Relaxed structures: R-3m PtCoO2(01-12) on Pbca ZnSb(010)

3 cells of PtCoO2(01-12) on 1 of ZnSb(010), with [01-1-1] along [100]; the film is strained by +0.6% and −4.1% in the plane and +1.5% along its normal. The learned potential PET-MAD placed the film on the substrate, for up to three pairs of terminations. DFT then relaxed up to 6 Å on each side of the interface, with the rest of the substrate held and the rest of the film rigid, and the same atoms of each slab alone.

The interface (15 Co, 30 O, 15 Pt, 24 Sb and 24 Zn atoms), relaxed in r2SCAN+rVV10:
108
Lattice="6.194 0 0 0 8.0971 0 0 0 48" pbc="T T F"
Sb 0.858 0.856 7.377
Sb 3.955 3.196 7.375
Zn 5.638 4.98 8.334
Zn 2.544 7.169 8.339
Sb 2.131 4.704 8.951
Sb 5.233 7.444 8.953
Zn 3.184 1.381 9.127
Zn 0.086 2.669 9.13
Zn 3.296 5.067 11.316
Zn 0.201 7.082 11.32
Sb 2.179 0.886 11.531
Sb 5.275 3.166 11.534
Sb 0.881 4.934 12.78
Sb 3.978 7.211 12.78
Zn 5.953 1.024 12.948
Zn 2.856 3.025 12.948
Zn 5.953 5.072 15.178
Zn 2.856 7.073 15.178
Sb 0.881 0.886 15.347
Sb 3.978 3.163 15.347
Sb 2.216 4.934 16.625
Sb 5.313 7.211 16.625
Zn 3.338 1.024 16.794
Zn 0.241 3.025 16.794
Zn 3.338 5.072 19.024
Zn 0.241 7.073 19.024
Sb 2.216 0.886 19.193
Sb 5.313 3.163 19.193
Sb 0.881 4.934 20.471
Sb 3.978 7.211 20.471
Zn 5.953 1.024 20.64
Zn 2.856 3.025 20.64
Zn 5.953 5.072 22.87
Zn 2.856 7.073 22.87
Sb 0.881 0.886 23.038
Sb 3.978 3.163 23.038
Sb 2.189 4.912 24.319
Sb 5.305 7.213 24.269
Zn 3.337 1.02 24.456
Zn 0.192 3.004 24.525
Zn 0.259 7.184 26.636
Zn 3.27 5.053 26.737
Sb 2.303 0.701 26.853
Sb 5.204 3.083 26.945
Sb 0.778 4.959 28.048
Zn 2.59 2.965 28.058
Sb 4.226 7.127 28.062
Zn 6.162 1.136 28.518
O 2.67 2.789 30.029
O 2.604 0.128 30.135
O 2.665 5.476 30.102
Co 3.77 6.862 30.548
Co 3.766 1.428 30.648
Pt 0.716 2.768 30.574
Co 3.781 4.157 30.642
Pt 0.728 0.105 30.724
Pt 0.759 5.485 30.673
O 4.991 2.785 31.149
O 4.962 0.088 31.194
O 4.983 5.504 31.157
O 3.313 1.445 32.486
O 3.318 4.124 32.462
O 3.298 6.823 32.469
Co 4.473 0.076 33.008
Co 4.502 2.783 33
Pt 1.401 4.127 33.02
Co 4.481 5.486 32.994
Pt 1.383 6.813 33.014
Pt 1.404 1.44 33.059
O 5.667 1.428 33.574
O 5.673 4.135 33.563
O 5.653 6.825 33.561
O 3.983 0.079 34.849
O 3.986 2.78 34.839
O 3.983 5.476 34.84
Pt 2.066 0.079 35.395
Co 5.162 1.428 35.396
Pt 2.066 2.778 35.395
Co 5.162 4.127 35.396
Pt 2.066 5.477 35.395
Co 5.162 6.826 35.396
O 0.141 0.079 35.947
O 0.141 2.778 35.947
O 0.141 5.477 35.947
O 4.653 1.427 37.21
O 4.653 4.126 37.21
O 4.653 6.825 37.21
Pt 2.726 1.427 37.73
Pt 2.726 4.126 37.73
Pt 2.726 6.825 37.73
Co 5.818 0.077 37.78
Co 5.818 2.776 37.78
Co 5.818 5.475 37.78
O 0.798 1.427 38.31
O 0.798 4.125 38.31
O 0.798 6.825 38.31
O 5.328 0.076 39.629
O 5.328 2.775 39.629
O 5.328 5.474 39.629
Pt 3.371 0.08 40.078
Co 0.396 1.424 40.119
Pt 3.371 2.779 40.078
Co 0.396 4.123 40.119
Pt 3.371 5.478 40.078
Co 0.396 6.822 40.119
O 1.495 0.074 40.66
O 1.495 2.773 40.66
O 1.495 5.472 40.66

The slab of Pbca ZnSb(010) alone (24 Sb and 24 Zn atoms), relaxed in r2SCAN+rVV10:
48
Lattice="6.194 0 0 0 8.0971 0 0 0 34.56" pbc="T T F"
Sb 0.858 0.856 6.75
Sb 3.955 3.196 6.749
Zn 5.638 4.98 7.708
Zn 2.544 7.169 7.712
Sb 2.131 4.704 8.324
Sb 5.233 7.444 8.326
Zn 3.184 1.381 8.501
Zn 0.086 2.669 8.503
Zn 3.296 5.067 10.689
Zn 0.201 7.082 10.694
Sb 2.179 0.886 10.904
Sb 5.275 3.166 10.908
Sb 0.881 4.934 12.153
Sb 3.978 7.211 12.153
Zn 5.953 1.024 12.322
Zn 2.856 3.025 12.322
Zn 5.953 5.072 14.551
Zn 2.856 7.073 14.551
Sb 0.881 0.886 14.72
Sb 3.978 3.163 14.72
Sb 2.216 4.934 15.999
Sb 5.313 7.211 15.999
Zn 3.338 1.024 16.168
Zn 0.241 3.025 16.168
Zn 3.338 5.072 18.397
Zn 0.241 7.073 18.397
Sb 2.216 0.886 18.566
Sb 5.313 3.163 18.566
Sb 0.881 4.934 19.845
Sb 3.978 7.211 19.845
Zn 5.953 1.024 20.013
Zn 2.856 3.025 20.013
Zn 5.953 5.072 22.243
Zn 2.856 7.073 22.243
Sb 0.881 0.886 22.412
Sb 3.978 3.163 22.412
Sb 2.201 4.935 23.666
Sb 5.298 7.211 23.666
Zn 3.303 1.007 23.87
Zn 0.206 3.042 23.87
Zn 3.155 5.445 26.1
Zn 0.061 6.7 26.099
Sb 2.144 0.662 26.245
Sb 5.24 3.384 26.245
Zn 5.676 0.932 26.888
Zn 2.577 3.115 26.888
Sb 0.858 4.879 27.827
Sb 3.956 7.265 27.827

The strained slab of R-3m PtCoO2(01-12) alone (15 Co, 30 O and 15 Pt atoms), relaxed in r2SCAN+rVV10:
60
Lattice="6.194 0 0 0 8.0971 0 0 0 24" pbc="T T F"
O 2.603 0.067 6.712
O 2.603 2.766 6.712
O 2.603 5.465 6.712
Pt 0.723 0.068 7.293
Co 3.696 1.417 7.257
Pt 0.723 2.767 7.293
Co 3.696 4.116 7.257
Pt 0.723 5.466 7.293
Co 3.696 6.815 7.257
O 4.952 0.067 7.764
O 4.952 2.766 7.764
O 4.952 5.465 7.764
O 3.294 1.417 9.079
O 3.294 4.116 9.079
O 3.294 6.815 9.079
Co 4.475 0.067 9.601
Pt 1.379 1.417 9.637
Co 4.475 2.767 9.601
Pt 1.379 4.116 9.637
Co 4.475 5.465 9.601
Pt 1.379 6.815 9.637
O 5.652 1.417 10.17
O 5.652 4.116 10.17
O 5.652 6.815 10.17
O 3.972 0.068 11.448
O 3.972 2.767 11.448
O 3.972 5.466 11.448
Pt 2.053 0.068 11.999
Co 5.149 1.417 12
Pt 2.053 2.767 11.999
Co 5.149 4.116 12
Pt 2.053 5.466 11.999
Co 5.149 6.815 12
O 0.128 0.067 12.552
O 0.128 2.766 12.552
O 0.128 5.465 12.552
O 4.64 1.416 13.814
O 4.64 4.115 13.814
O 4.64 6.814 13.814
Pt 2.714 1.416 14.334
Pt 2.714 4.115 14.334
Pt 2.714 6.814 14.334
Co 5.806 0.066 14.384
Co 5.806 2.765 14.384
Co 5.806 5.464 14.384
O 0.785 1.415 14.915
O 0.785 4.114 14.915
O 0.785 6.813 14.915
O 5.316 0.064 16.233
O 5.316 2.763 16.233
O 5.316 5.462 16.233
Pt 3.358 0.068 16.683
Co 0.383 1.413 16.723
Pt 3.358 2.767 16.683
Co 0.383 4.112 16.723
Pt 3.358 5.466 16.683
Co 0.383 6.811 16.723
O 1.483 0.063 17.265
O 1.483 2.762 17.265
O 1.483 5.461 17.265
